Relaxed point defects in LiCu2PS4 (Pmn21)

Each is one defect in a periodic cell, named by the atoms that it adds and removes. Nearby atoms may have rearranged, and its site needn't be the most stable one. Unless it was free, the lattice is the bulk crystal's, which may come from another functional.

One S vacancy (Cu16Li8P8S31, charge -2), loosely relaxed in r2SCAN:
63
Lattice="7.577 6.239 -6.0573 7.577 -6.239 -6.0573 -7.577 6.239 -6.0573" pbc="T T T"
P 7.593 5.049 -15.176
Li 4.122 5.518 -15.228
S 5.891 4.128 -14.471
S 9.342 4.198 -14.468
S 3.75 7.629 -14.185
Cu 1.967 4.25 -12.267
Li 7.552 0.886 -12.217
P 3.802 1.054 -12.219
P 11.334 1.118 -12.157
Cu 5.61 4.248 -12.204
Cu 9.483 4.232 -12.186
Cu 1.921 10.473 -12.216
P 3.781 7.399 -12.121
S 2.104 2.032 -11.492
S 5.462 2.056 -11.48
S 9.638 2.051 -11.416
S 3.795 5.449 -11.449
S 2.081 8.323 -11.411
S 0.014 4.915 -11.305
S 7.553 4.987 -11.213
S 0.016 11.218 -11.203
Cu 1.853 1.561 -9.338
Li 3.634 -0.687 -9.17
Cu -1.888 2.01 -9.174
Cu 5.681 2.013 -9.214
P 0.257 5.002 -9.18
Cu -1.898 8.188 -9.17
Cu 9.327 1.917 -9.139
Li -3.691 5.072 -9.132
P 7.577 5.175 -9.141
Cu 1.852 8.258 -9.138
P 7.36 -1.254 -8.958
Li 3.762 5.208 -9.024
S -0.003 7.046 -8.596
S -0.062 0.8 -8.499
S 10.15 -2.149 -8.374
S 5.394 -1.983 -8.434
S 7.445 0.849 -8.449
S -1.56 4.136 -8.45
S 5.899 4.213 -8.414
S 9.24 4.177 -8.426
S 3.715 1.536 -8.174
S -3.738 7.251 -8.209
S 3.738 7.415 -8.174
Cu 5.597 -1.954 -6.18
Cu -1.831 4.213 -6.214
Li 7.531 -5.257 -6.096
Li 7.533 0.911 -6.068
P 3.691 1.209 -6.088
Cu 5.689 4.234 -6.147
Li -0.045 0.981 -6.047
S 3.74 -0.768 -5.499
S -3.753 5.354 -5.492
S 3.804 5.4 -5.507
S 5.426 -4.132 -5.381
S 2.014 2.112 -5.374
S 5.416 2.096 -5.372
S -2.114 2.103 -5.343
S -0.084 5.031 -5.042
Cu 1.997 4.333 -4.516
Cu -1.956 2.081 -3.051
Cu 1.96 2.031 -3.039
S 0.005 0.937 -2.494

One P vacancy (Cu16Li8P7S32, charge -5), loosely relaxed in r2SCAN:
63
Lattice="7.577 6.239 -6.0573 7.577 -6.239 -6.0573 -7.577 6.239 -6.0573" pbc="T T T"
P 7.577 5.262 -15.195
S 5.873 4.353 -14.433
S 9.283 4.356 -14.431
S 3.741 7.442 -14.226
Li 7.578 0.712 -12.487
Cu 1.865 4.276 -12.392
P 3.762 7.345 -12.163
Cu 1.871 10.465 -12.17
P 3.882 1.099 -12.141
P 11.273 1.101 -12.143
Cu 5.67 4.221 -12.144
Cu 9.485 4.224 -12.143
S 3.74 5.375 -11.559
Li 0.002 1.759 -11.502
S 5.648 1.985 -11.459
S 9.508 1.987 -11.461
S 2.358 2.186 -11.379
S 2.09 8.292 -11.417
S -0.001 4.245 -11.239
S 7.577 5.036 -11.164
S 0 11.414 -11.223
Li 0.003 6.44 -10.715
P 7.578 -1.167 -9.241
Cu 5.76 1.954 -9.167
Cu 9.392 1.957 -9.169
Li 3.806 -0.949 -9.097
Li 11.351 -0.949 -9.1
Cu -1.969 2.187 -9.103
Cu 1.966 2.183 -9.099
P 7.577 5.114 -9.078
Li -3.732 5.266 -9.074
Li 3.734 5.267 -9.075
Cu -1.859 8.417 -9.13
Cu 1.857 8.422 -9.131
S 0 1.036 -8.646
S 0 7.332 -8.639
S 5.856 -2.115 -8.547
S 9.302 -2.116 -8.547
S 7.578 0.729 -8.451
S 5.881 4.149 -8.404
S -1.877 4.247 -8.368
S 1.883 4.244 -8.367
S 9.274 4.151 -8.402
S 3.836 1.202 -8.16
S -3.733 7.509 -8.159
S 3.733 7.51 -8.162
Cu 5.708 -1.96 -6.333
Li -0.003 1.046 -6.209
Cu -2.006 4.129 -6.201
Cu 2.004 4.138 -6.199
P 3.817 1.112 -6.097
Cu 5.708 4.224 -6.116
S 3.839 -0.861 -5.502
S 5.497 2.053 -5.36
S -3.791 5.387 -5.426
S 3.794 5.39 -5.429
S 5.222 -4.054 -5.323
S -2.103 1.987 -5.345
S 2.097 1.988 -5.349
S 0 4.854 -5.228
Cu -1.87 1.897 -3.067
Cu 1.872 1.899 -3.07
S 0.003 0.808 -2.326

One P vacancy (Cu16Li8P7S32, charge -4, atomic moments summing to 0.8 μB), loosely relaxed in r2SCAN:
63
Lattice="7.577 6.239 -6.0573 7.577 -6.239 -6.0573 -7.577 6.239 -6.0573" pbc="T T T"
P 7.577 5.217 -15.209
S 5.865 4.331 -14.44
S 9.29 4.334 -14.438
S 3.746 7.482 -14.22
Li 7.577 0.801 -12.481
Cu 1.888 4.288 -12.386
P 3.895 1.103 -12.15
Cu 1.86 10.455 -12.189
P 11.259 1.104 -12.15
Cu 5.667 4.236 -12.147
Cu 9.489 4.239 -12.145
P 3.764 7.363 -12.145
Li 0 1.673 -11.568
S 5.646 1.998 -11.455
S 9.508 1.999 -11.458
S 3.739 5.388 -11.55
S 2.354 2.173 -11.385
S 2.09 8.298 -11.41
S 0 4.229 -11.273
S 7.577 5.045 -11.174
S 0 11.4 -11.237
Li 0 6.465 -10.819
P 7.578 -1.15 -9.194
Cu 5.777 1.964 -9.164
Cu 9.378 1.966 -9.166
Li 3.799 -0.92 -9.12
Li 11.356 -0.92 -9.12
Cu -1.958 2.152 -9.08
Cu 1.957 2.151 -9.081
P 7.578 5.128 -9.089
Cu -1.833 8.408 -9.114
Cu 1.833 8.413 -9.114
Li -3.483 5.226 -9.049
Li 3.484 5.227 -9.047
S 0.002 7.257 -8.67
S 0 0.969 -8.634
S 5.845 -2.099 -8.547
S 9.311 -2.099 -8.544
S 7.579 0.744 -8.412
S 5.874 4.168 -8.417
S 9.281 4.167 -8.416
S -1.557 4.164 -8.321
S 1.56 4.162 -8.319
S 3.832 1.243 -8.163
S -3.725 7.482 -8.165
S 3.725 7.482 -8.165
Cu 5.691 -1.954 -6.333
Li 0 1.046 -6.192
Cu -1.959 4.195 -6.19
Cu 1.96 4.196 -6.188
P 3.814 1.125 -6.088
Cu 5.718 4.214 -6.133
S 3.842 -0.852 -5.493
S -3.781 5.372 -5.465
S 3.784 5.373 -5.466
S 5.488 2.058 -5.352
S 5.224 -4.066 -5.327
S -2.105 2.007 -5.339
S 2.106 2.007 -5.34
S 0.001 4.916 -5.186
Cu -1.882 1.915 -3.06
Cu 1.882 1.918 -3.062
S 0.001 0.819 -2.331

One interstitial S atom (Cu16Li8P8S33, charge -2), loosely relaxed in r2SCAN:
65
Lattice="7.577 6.239 -6.0573 7.577 -6.239 -6.0573 -7.577 6.239 -6.0573" pbc="T T T"
P 7.496 4.958 -15.224
S 9.138 3.937 -14.488
S 5.744 4.171 -14.462
S 3.807 7.486 -14.184
Li 8.024 0.831 -12.652
Cu 5.724 4.207 -12.174
Cu 9.453 4.199 -12.231
Cu 2.001 4.313 -12.167
Cu 1.96 10.508 -12.218
P 3.802 1.141 -12.115
P 11.519 1.25 -12.104
P 3.799 7.387 -12.121
Li 0.072 0.921 -11.954
Li -0.022 7.047 -11.876
S 5.562 2.02 -11.483
S 3.872 5.429 -11.493
S 2.061 8.335 -11.492
S 2.159 2.144 -11.377
S 9.753 2.08 -11.371
S 7.616 5.123 -11.242
S -0.026 11.098 -11.244
S 0.104 4.817 -11.055
Cu 1.309 7.999 -9.408
Cu -2.377 8.433 -9.303
Li 11.354 -0.885 -9.18
Cu 2.086 1.974 -9.192
Cu 5.726 1.969 -9.214
P 7.629 5.12 -9.167
P 7.623 -1.039 -9.106
Cu 9.483 2.012 -9.122
Li 4.182 5.696 -9.1
Li 3.715 -1.173 -8.99
Cu -1.843 2.024 -8.992
P 0.109 5.068 -8.935
S -0.675 7.121 -8.715
S 0.044 0.668 -8.627
S 5.926 4.151 -8.498
S 1.975 6.044 -8.515
S 9.328 -1.996 -8.381
S 7.611 0.889 -8.405
S -1.877 4.209 -8.395
S 9.321 4.199 -8.438
S 5.995 -2.03 -8.338
S 3.859 1.1 -8.212
S -3.999 7.45 -8.103
S 4.027 7.936 -8.011
S 0.993 3.357 -7.885
Li 0.035 1.283 -6.304
Cu 5.648 4.251 -6.26
P 3.789 1.084 -6.132
Cu -1.923 4.316 -6.138
Cu 2.018 4.276 -6.082
Cu 5.773 -1.99 -6.048
S 3.813 -0.889 -5.536
S 5.441 2.103 -5.475
S 3.868 5.468 -5.538
S -3.803 5.426 -5.392
S 2.156 2.017 -5.292
S -2.091 2.133 -5.343
S 5.596 -4.136 -5.198
S 0.031 5.029 -5.099
Li 3.822 -0.889 -3.12
Cu -1.673 2.055 -3.131
Cu 1.75 2.078 -3.039
S 0.009 0.801 -2.349

One interstitial S atom (Cu16Li8P8S33, charge -1, atomic moments summing to 0.8 μB), relaxed in r2SCAN:
65
Lattice="7.577 6.239 -6.0573 7.577 -6.239 -6.0573 -7.577 6.239 -6.0573" pbc="T T T"
P 7.498 4.96 -15.22
S 9.176 4.017 -14.471
S 5.789 4.086 -14.48
S 3.779 7.495 -14.225
Li 7.585 0.945 -12.16
Cu 5.746 4.193 -12.204
Cu 9.458 4.219 -12.21
Cu 1.949 4.291 -12.163
P 3.816 7.373 -12.166
Cu 1.96 10.444 -12.175
P 3.766 1.139 -12.107
P 11.477 1.272 -12.113
Li 0.033 0.905 -11.99
Li 0.029 7.082 -12.023
S 3.88 5.407 -11.604
S 2.106 2.126 -11.37
S 5.49 2.06 -11.41
S 9.71 2.086 -11.394
S 2.131 8.281 -11.391
S 7.603 5.075 -11.208
S -0.014 11.088 -11.232
S 0.058 4.885 -11.082
Li 4.408 5.801 -9.302
Cu 1.946 1.924 -9.161
Cu 5.702 1.99 -9.152
Cu -2.115 8.22 -9.229
P 7.62 -1.064 -9.137
Li 11.36 -0.936 -9.127
Cu 9.462 2.028 -9.147
P 7.615 5.107 -9.129
Cu 1.724 7.92 -9.069
Li 3.734 -1.06 -9.007
Cu -1.904 2.102 -9.047
P 0.078 5.021 -8.966
S 2.148 5.682 -8.677
S -0.05 0.67 -8.604
S 7.602 0.881 -8.463
S -1.949 4.301 -8.47
S -0.358 7.097 -8.474
S 5.963 -2.019 -8.381
S 9.302 -2.021 -8.383
S 5.91 4.164 -8.445
S 9.304 4.187 -8.396
S 3.808 1.186 -8.18
S -3.931 7.506 -8.101
S 3.948 7.966 -8.054
S 0.838 3.343 -7.839
Cu 2.091 4.721 -6.589
Li 0.054 1.129 -6.207
Cu 5.644 4.2 -6.183
Cu -1.936 4.323 -6.194
Cu 5.757 -1.959 -6.101
P 3.779 1.089 -6.103
S 3.803 -0.891 -5.544
S 3.885 5.502 -5.514
S 5.482 2.037 -5.419
S -2.081 2.119 -5.397
S -3.804 5.423 -5.402
S 5.564 -4.095 -5.264
S 2.172 2.039 -5.31
S 0.045 4.967 -5.125
Cu -1.715 2.068 -3.161
Li 3.694 -0.845 -3.142
Cu 1.784 2.047 -3.07
S -0.005 0.815 -2.373

One interstitial P atom (Cu16Li8P9S32, charge +3), loosely relaxed in r2SCAN:
65
Lattice="7.577 6.239 -6.0573 7.577 -6.239 -6.0573 -7.577 6.239 -6.0573" pbc="T T T"
P 7.581 5.042 -15.148
Li 4.016 5.34 -15.139
S 5.905 4.113 -14.4
S 9.261 4.118 -14.399
S 3.789 7.49 -14.18
Cu 5.67 4.229 -12.157
Cu 9.488 4.237 -12.154
Cu 1.955 10.483 -12.161
Li 0.002 0.736 -12.056
P 3.831 1.125 -12.143
Li 7.587 1.05 -12.109
P 11.334 1.135 -12.142
P 3.788 7.372 -12.116
Cu 1.939 4.238 -11.969
S 3.823 5.396 -11.478
S 2.095 2.023 -11.376
S 5.481 2.083 -11.399
S 9.685 2.092 -11.395
S 2.126 8.319 -11.384
S 7.578 4.929 -11.171
S 0.009 5.199 -11.159
S 0.006 11.061 -11.142
P 7.565 -0.981 -9.272
Li 3.567 -0.888 -9.091
Cu -1.854 1.96 -9.107
Cu 1.855 1.962 -9.11
Cu 5.661 2.028 -9.148
Cu 9.5 2.023 -9.144
P 7.581 5.024 -9.117
Cu -1.872 8.214 -9.128
Cu 1.882 8.219 -9.128
P 0.002 5.114 -8.989
Li -3.813 5.281 -9.036
Li 3.814 5.284 -9.029
S 7.576 0.894 -8.568
S 0.002 0.779 -8.496
S 0.005 7.082 -8.481
S 5.957 -2.121 -8.376
S -1.691 4.142 -8.387
S 1.694 4.143 -8.381
S 5.881 4.145 -8.358
S 9.279 4.14 -8.356
S 9.168 -2.125 -8.347
S 3.791 1.265 -8.128
S -3.786 7.514 -8.139
S 3.794 7.517 -8.138
P 7.577 -2.947 -6.963
Li 0.01 0.893 -6.068
P 3.795 1.138 -6.067
Li 7.576 1.211 -6.107
Cu -1.952 4.197 -6.125
Cu 1.973 4.216 -6.118
Cu 5.632 4.249 -6.105
Cu 5.658 -1.965 -5.955
S 3.767 -0.837 -5.426
S -3.772 5.404 -5.445
S 3.789 5.415 -5.435
S 5.481 -4.191 -5.315
S -2.07 2.044 -5.35
S 2.085 2.058 -5.348
S 5.451 2.088 -5.324
S 0.002 4.978 -5.206
Cu -1.851 1.922 -3.091
Cu 1.863 1.934 -3.093
S 0.007 0.745 -2.392

One interstitial P atom (Cu16Li8P9S32, charge +2, atomic moments summing to 0.7 μB), relaxed in r2SCAN:
65
Lattice="7.577 6.239 -6.0573 7.577 -6.239 -6.0573 -7.577 6.239 -6.0573" pbc="T T T"
P 7.582 5.08 -15.164
Li 3.978 5.346 -15.127
S 5.903 4.144 -14.42
S 9.262 4.147 -14.419
S 3.793 7.508 -14.188
Cu 5.662 4.233 -12.175
Cu 9.498 4.238 -12.173
Cu 1.939 10.474 -12.169
Li -0.001 0.795 -12.097
P 3.816 1.124 -12.135
P 11.346 1.127 -12.133
Li 0.001 7.294 -12.101
P 3.781 7.374 -12.124
Li 7.582 1.082 -12.042
Cu 1.923 4.237 -11.974
S 3.808 5.398 -11.504
S 2.093 2.03 -11.376
S 5.463 2.092 -11.391
S 9.699 2.095 -11.391
S 2.11 8.314 -11.388
S 7.58 4.903 -11.181
S 0.004 11.116 -11.161
S 0.003 5.127 -11.029
P 7.574 -1.007 -9.288
Li 3.611 -0.891 -9.071
Cu -1.855 2.017 -9.102
Cu 1.857 2.02 -9.104
Cu 5.677 2.004 -9.142
Cu 9.482 2.003 -9.143
P 7.581 5.009 -9.124
Li -3.799 5.282 -9.054
Cu -1.864 8.228 -9.13
Cu 1.871 8.232 -9.13
Li 3.805 5.285 -9.05
P 0.003 5.177 -8.939
S 5.959 -2.147 -8.461
S 9.191 -2.149 -8.452
S 0.003 0.812 -8.497
S 7.579 0.862 -8.533
S 5.875 4.13 -8.37
S 9.286 4.129 -8.369
S 0.005 7.138 -8.367
S -1.696 4.184 -8.334
S 1.702 4.186 -8.332
S 3.787 1.273 -8.133
S -3.779 7.514 -8.137
S 3.786 7.517 -8.134
P 7.586 -2.934 -7.04
Li 0.004 0.877 -6.067
P 3.801 1.136 -6.071
Cu -1.96 4.207 -6.084
Cu 1.97 4.214 -6.081
Cu 5.645 4.236 -6.113
Cu 5.664 -1.992 -5.943
S 3.778 -0.84 -5.451
S -2.078 2.036 -5.36
S 2.085 2.039 -5.363
S -3.793 5.406 -5.429
S 3.803 5.409 -5.425
S 5.488 -4.2 -5.317
S 5.47 2.077 -5.329
S 0.001 5.019 -5.231
Cu -1.87 1.855 -3.118
Cu 1.882 1.864 -3.123
S 0.007 0.726 -2.414

S in place of one Li atom (Cu16Li7P8S33, charge +1), loosely relaxed in r2SCAN:
64
Lattice="7.577 6.239 -6.0573 7.577 -6.239 -6.0573 -7.577 6.239 -6.0573" pbc="T T T"
P 7.573 5.018 -15.147
Li 3.831 5.303 -15.135
S 5.869 4.121 -14.404
S 9.277 4.12 -14.403
S 3.784 7.524 -14.202
Cu 5.662 4.217 -12.154
Cu 9.486 4.217 -12.153
Li 7.581 0.889 -12.141
P 3.843 1.123 -12.112
P 11.319 1.125 -12.111
Cu 1.95 4.25 -12.146
Li 0 7.163 -12.052
P 3.786 7.372 -12.137
Cu 1.903 10.466 -12.124
S 3.813 5.412 -11.507
S 2.215 2.133 -11.353
S 5.533 2.06 -11.386
S 9.624 2.06 -11.389
S 2.102 8.302 -11.401
S -0.004 4.924 -11.178
S 7.574 4.967 -11.188
S -0.006 11.15 -11.103
Cu 1.836 1.926 -9.152
P 7.578 -1.118 -9.096
Li 3.748 -0.946 -9.068
Cu -1.846 1.926 -9.145
Cu 5.713 1.976 -9.124
Cu 9.434 1.978 -9.129
P 7.575 4.975 -9.141
P -0.001 5.069 -9.116
Li -3.764 5.26 -9.073
Li 3.757 5.263 -9.066
Cu -1.888 8.208 -9.137
Cu 1.882 8.21 -9.138
S -0.002 0.772 -8.457
S 7.576 0.839 -8.451
S -0.002 7.04 -8.515
S 5.869 -2.024 -8.356
S 9.292 -2.017 -8.358
S -1.688 4.134 -8.386
S 1.684 4.131 -8.382
S 5.879 4.164 -8.348
S 9.271 4.166 -8.346
S 3.785 1.28 -8.145
S -3.791 7.473 -8.126
S 3.785 7.475 -8.127
S 7.618 -4.971 -6.816
Cu 5.626 -2.008 -6.089
Li -0.002 0.957 -6.077
P 3.787 1.128 -6.078
Cu 5.665 4.22 -6.069
Cu -1.921 4.257 -6.131
Cu 1.912 4.254 -6.127
S 3.765 -0.834 -5.456
S -3.789 5.4 -5.451
S 3.783 5.399 -5.456
S -2.088 2.085 -5.379
S 2.085 2.082 -5.377
S 5.377 -4.124 -5.295
S 5.473 2.058 -5.343
S -0.003 4.942 -5.098
Cu -2 2.124 -3.135
Cu 1.983 2.12 -3.128
S -0.008 0.968 -2.687

S in place of one Li atom (Cu16Li7P8S33, charge -1), loosely relaxed in r2SCAN:
64
Lattice="7.577 6.239 -6.0573 7.577 -6.239 -6.0573 -7.577 6.239 -6.0573" pbc="T T T"
P 7.551 5.034 -15.227
S 5.84 4.147 -14.454
S 9.256 4.139 -14.452
S 3.776 7.538 -14.234
P 3.945 1.128 -12.152
Cu 5.652 4.234 -12.205
Cu 9.502 4.212 -12.196
Cu 1.904 4.404 -12.206
P 3.802 7.404 -12.167
Cu 1.911 10.519 -12.227
Li 7.618 0.847 -12.149
P 11.299 1.13 -12.147
Li 0 7.263 -12.083
S 0.687 1.673 -11.878
S 3.817 5.451 -11.537
S 9.584 2.046 -11.429
S 5.629 2.052 -11.426
S 2.12 8.342 -11.432
S 7.571 4.921 -11.253
S 2.427 2.336 -11.19
S -0.033 5.036 -11.195
S -0.045 11 -11.17
Cu -1.877 1.95 -9.204
Cu 9.408 1.987 -9.161
P 7.521 5.09 -9.184
Cu -1.925 8.24 -9.161
Cu 1.838 8.229 -9.171
P 7.566 -1.179 -9.091
Li 3.778 -0.987 -9.076
Li 11.359 -0.924 -9.1
Cu 5.707 1.952 -9.136
P -0.029 5.117 -9.131
Li 3.781 5.291 -9.091
Cu 1.81 2.017 -8.959
S -0.032 0.767 -8.504
S 7.568 0.789 -8.47
S -0.041 7.078 -8.503
S 5.875 -2.112 -8.37
S 9.282 -2.089 -8.39
S -1.698 4.137 -8.412
S 5.84 4.125 -8.43
S 1.671 4.199 -8.369
S 9.216 4.152 -8.422
S 3.732 7.489 -8.167
S 3.781 1.225 -8.128
S -3.806 7.466 -8.148
Cu 5.585 4.252 -6.163
Cu 5.661 -2.089 -6.101
Li -0.011 0.902 -6.068
P 3.782 1.091 -6.062
Cu -1.937 4.238 -6.147
Cu 1.89 4.193 -6.1
S 3.795 -0.878 -5.455
S -3.801 5.413 -5.467
S 3.732 5.391 -5.472
S 5.426 -4.247 -5.397
S -2.084 2.087 -5.374
S 5.448 2.073 -5.36
S 2.082 2.022 -5.332
S -0.019 4.918 -5.102
Cu -1.918 1.967 -3.105
Li 3.749 -1.004 -3.011
Cu 1.803 1.949 -3.044
S -0.082 0.757 -2.499

S in place of one Li atom (Cu16Li7P8S33, charge -3), loosely relaxed in r2SCAN:
64
Lattice="7.577 6.239 -6.0573 7.577 -6.239 -6.0573 -7.577 6.239 -6.0573" pbc="T T T"
P 7.533 5.063 -15.287
S 5.817 4.179 -14.54
S 9.255 4.167 -14.537
S 3.755 7.603 -14.219
S 0.611 1.844 -12.251
Cu 5.609 4.243 -12.281
Cu 9.6 4.215 -12.284
Cu 1.882 10.577 -12.305
Li 7.719 0.77 -12.216
Cu 1.641 3.913 -12.21
P 3.794 7.42 -12.154
P 11.244 1.038 -12.144
P 3.979 1.265 -12.012
S 5.846 1.987 -11.561
S 3.751 5.458 -11.631
S 9.567 2.024 -11.472
S 12.915 1.837 -11.371
S 7.6 4.694 -11.401
S 2.116 8.399 -11.44
S -0.036 5.161 -11.16
S -0.062 11.156 -11.247
S 2.98 2.591 -10.778
P 7.454 5.228 -9.331
Li 11.371 -0.835 -9.155
Cu 5.734 1.974 -9.239
Cu 9.389 2.069 -9.188
Li 3.778 5.184 -9.175
Cu 1.876 8.237 -9.181
P 7.59 -1.125 -9.106
Cu -1.889 2.009 -9.144
Cu 1.644 2.006 -9.09
P -0.073 5.171 -9.12
Cu -1.996 8.232 -9.117
Li 3.798 -0.882 -9.011
S 9.318 -1.997 -8.461
S -0.073 0.776 -8.48
S 7.561 0.844 -8.491
S 5.828 4.109 -8.486
S 9.186 4.226 -8.501
S -0.051 7.134 -8.509
S -1.77 4.211 -8.405
S 5.919 -2.058 -8.328
S 1.581 4.201 -8.346
S 3.744 7.434 -8.172
S 3.721 1.32 -8.07
S -3.876 7.593 -8.028
Cu 6.533 -2.756 -6.281
Cu 5.604 4.211 -6.226
Cu 1.801 4.109 -6.082
Cu -2.042 4.263 -6.109
Li -0.065 0.727 -6.005
P 3.728 1.053 -6.031
Li 7.524 1.134 -6.046
S 3.835 -0.887 -5.473
S 3.666 5.282 -5.519
S -3.857 5.509 -5.403
S 1.985 1.955 -5.303
S -2.085 2.089 -5.305
S 5.373 2.088 -5.309
S -0.079 4.921 -5.114
Cu 1.711 1.962 -3.063
Li 3.657 -0.864 -3.013
Cu -1.801 1.948 -2.989
S 0.001 0.95 -1.95

S in place of one Li atom (Cu16Li7P8S33, charge -2, atomic moments summing to 0.7 μB), loosely relaxed in r2SCAN:
64
Lattice="7.577 6.239 -6.0573 7.577 -6.239 -6.0573 -7.577 6.239 -6.0573" pbc="T T T"
P 7.525 5.06 -15.242
S 5.823 4.168 -14.481
S 9.237 4.162 -14.482
S 3.744 7.597 -14.21
S 0.716 1.719 -12.488
Li 7.698 0.802 -12.217
Cu 1.637 3.938 -12.23
Cu 5.635 4.234 -12.21
Cu 9.531 4.233 -12.22
Cu 1.876 10.564 -12.224
P 11.263 1.074 -12.129
P 3.776 7.417 -12.149
P 3.949 1.258 -12.042
S 3.745 5.458 -11.609
S 5.799 2 -11.509
S 9.569 2.05 -11.45
S 2.099 8.382 -11.419
S 7.577 4.873 -11.3
S -0.076 5.099 -11.185
S -0.075 11.159 -11.2
S 2.848 2.559 -10.863
Cu 5.696 1.946 -9.2
Cu 9.39 2.055 -9.172
P 7.458 5.126 -9.208
Li 3.75 5.215 -9.161
Cu 1.869 8.245 -9.161
P 7.592 -1.125 -9.121
Li 11.406 -0.833 -9.144
Cu -1.898 2.008 -9.119
P -0.076 5.144 -9.139
Cu -1.959 8.243 -9.132
Li 3.79 -0.929 -9.004
Cu 1.684 1.982 -9.03
S 9.338 -1.98 -8.477
S -0.078 0.781 -8.47
S 7.561 0.838 -8.491
S -0.044 7.107 -8.53
S 5.807 4.102 -8.426
S -1.767 4.201 -8.4
S 1.589 4.188 -8.371
S 9.186 4.21 -8.428
S 5.934 -2.059 -8.315
S 3.741 7.452 -8.157
S 3.735 1.289 -8.102
S -3.83 7.562 -8.065
Cu 6.663 -2.906 -6.339
Cu 5.576 4.217 -6.156
P 3.743 1.063 -6.05
Cu 1.809 4.162 -6.117
Cu -2.045 4.286 -6.12
Li -0.056 0.87 -6.032
Li 7.539 1.077 -6.043
S 3.814 -0.871 -5.476
S 3.658 5.322 -5.503
S -3.858 5.512 -5.404
S 5.351 -4.38 -5.287
S 2.029 2.01 -5.347
S -2.108 2.115 -5.333
S 5.402 2.074 -5.327
S -0.077 4.93 -5.124
Cu -1.902 2.008 -3.052
Cu 1.832 2.019 -3.105
Li 3.678 -0.885 -3.033
S -0.029 0.918 -2.267

S in place of one Cu atom (Cu15Li8P8S33, charge +1), loosely relaxed in r2SCAN:
64
Lattice="7.577 6.239 -6.0573 7.577 -6.239 -6.0573 -7.577 6.239 -6.0573" pbc="T T T"
Li 3.86 5.285 -15.155
P 7.552 5.03 -15.105
S 5.89 4.045 -14.398
S 9.288 4.175 -14.413
S 3.743 7.494 -14.189
Cu 1.899 4.421 -12.254
P 3.891 1.066 -12.213
Cu 5.672 4.219 -12.15
Cu 9.528 4.258 -12.154
Cu 1.913 10.457 -12.152
P 11.354 1.15 -12.133
P 3.787 7.385 -12.126
Li 7.565 0.978 -12.023
S 1.967 2.124 -11.836
S 3.816 5.411 -11.502
S 9.67 2.083 -11.403
S 2.102 8.307 -11.378
S 5.424 2.092 -11.338
S 7.593 4.939 -11.168
S -0.001 5.055 -11.175
S 0.014 11.186 -11.122
S 1.481 2.125 -9.932
P 7.584 -1.137 -9.134
Cu -1.937 1.969 -9.117
Cu 5.697 1.954 -9.067
Cu 9.437 2.01 -9.147
P 0.013 5.143 -9.101
P 7.593 5.082 -9.107
Li -3.764 5.182 -9.09
Li 3.889 5.335 -9.067
Cu -1.842 8.157 -9.141
Cu 1.88 8.259 -9.117
Li 3.817 -0.858 -8.988
S 7.586 0.822 -8.51
S 5.914 -2.08 -8.381
S 9.307 -2.048 -8.441
S -0.207 0.691 -8.352
S -1.644 4.143 -8.375
S 5.912 4.146 -8.364
S 9.275 4.156 -8.356
S 1.747 4.267 -8.38
S 0.03 7.083 -8.424
S -3.755 7.424 -8.198
S 3.799 7.533 -8.136
S 3.782 1.338 -8.039
Li 7.302 -5.425 -6.121
Cu 5.694 -2 -6.114
Li 7.59 1.017 -6.08
Cu -1.931 4.236 -6.116
Cu 1.936 4.199 -6.139
Cu 5.687 4.243 -6.095
P 3.86 1.136 -6.041
Li 0.068 0.95 -5.936
S 3.799 5.408 -5.482
S 3.828 -0.838 -5.438
S -3.809 5.405 -5.429
S 5.456 -4.147 -5.319
S -2.098 2.08 -5.35
S 2.157 2.078 -5.295
S 5.541 2.085 -5.308
S 0.001 4.96 -5.141
Cu -1.866 2 -3.092
Cu 1.879 1.993 -3.06
S 0.001 0.819 -2.446

Li in place of one S atom (Cu16Li9P8S31, charge +1), relaxed in r2SCAN:
64
Lattice="7.577 6.239 -6.0573 7.577 -6.239 -6.0573 -7.577 6.239 -6.0573" pbc="T T T"
P 7.626 5.267 -15.143
S 9.267 4.147 -14.476
S 5.918 4.158 -14.469
S 3.782 7.337 -14.241
Li 6.077 6.531 -13.606
P 3.803 1.111 -12.151
P 11.367 1.125 -12.192
Cu 1.922 4.228 -12.172
Cu 5.663 4.183 -12.214
Cu 9.514 4.237 -12.236
Cu 1.887 10.473 -12.196
Li 7.587 0.913 -12.139
P 3.73 7.332 -12.125
S 9.68 2.065 -11.468
S 3.796 5.374 -11.511
S 5.494 2.041 -11.417
S 2.099 2.062 -11.429
S 2.087 8.314 -11.427
S -0.01 4.929 -11.197
S 7.586 4.918 -11.213
S 0.014 11.231 -11.182
Cu -2.457 2.432 -9.317
Cu 2.352 2.355 -9.267
Li 11.353 -1.159 -9.171
Cu 5.701 1.958 -9.157
Cu 9.489 1.956 -9.214
Cu -1.865 8.236 -9.162
Cu 1.861 8.245 -9.162
P 7.575 -1.158 -9.115
Li 3.758 -1.047 -9.083
P 7.582 5.011 -9.135
P -0.013 5.12 -9.146
Li 3.791 5.272 -9.048
S 7.598 0.807 -8.508
S 0.003 7.083 -8.526
S 5.882 -2.103 -8.407
S 9.253 -2.106 -8.37
S 5.889 4.117 -8.392
S 9.289 4.111 -8.403
S -1.706 4.232 -8.334
S 1.658 4.203 -8.334
S 3.816 1.161 -8.165
S -3.773 7.509 -8.154
S 3.798 7.503 -8.198
Cu 5.635 -1.985 -6.153
Li 7.585 -5.318 -6.077
Li 7.571 0.917 -6.064
P 3.822 1.121 -6.08
Cu 5.712 4.217 -6.123
Cu -1.941 4.255 -6.074
Cu 1.935 4.301 -6.091
S 3.779 -0.834 -5.451
S -2.096 2.04 -5.458
S -3.809 5.392 -5.469
S 3.83 5.407 -5.517
S 5.481 -4.155 -5.397
S 2.165 2.132 -5.379
S 5.51 2.065 -5.368
S -0.002 4.933 -5.118
Li 0.109 1.034 -4.989
Cu -1.862 1.982 -3.154
Cu 1.91 2.003 -3.103
Li 3.761 -0.916 -3.02
S 0.018 0.785 -2.506
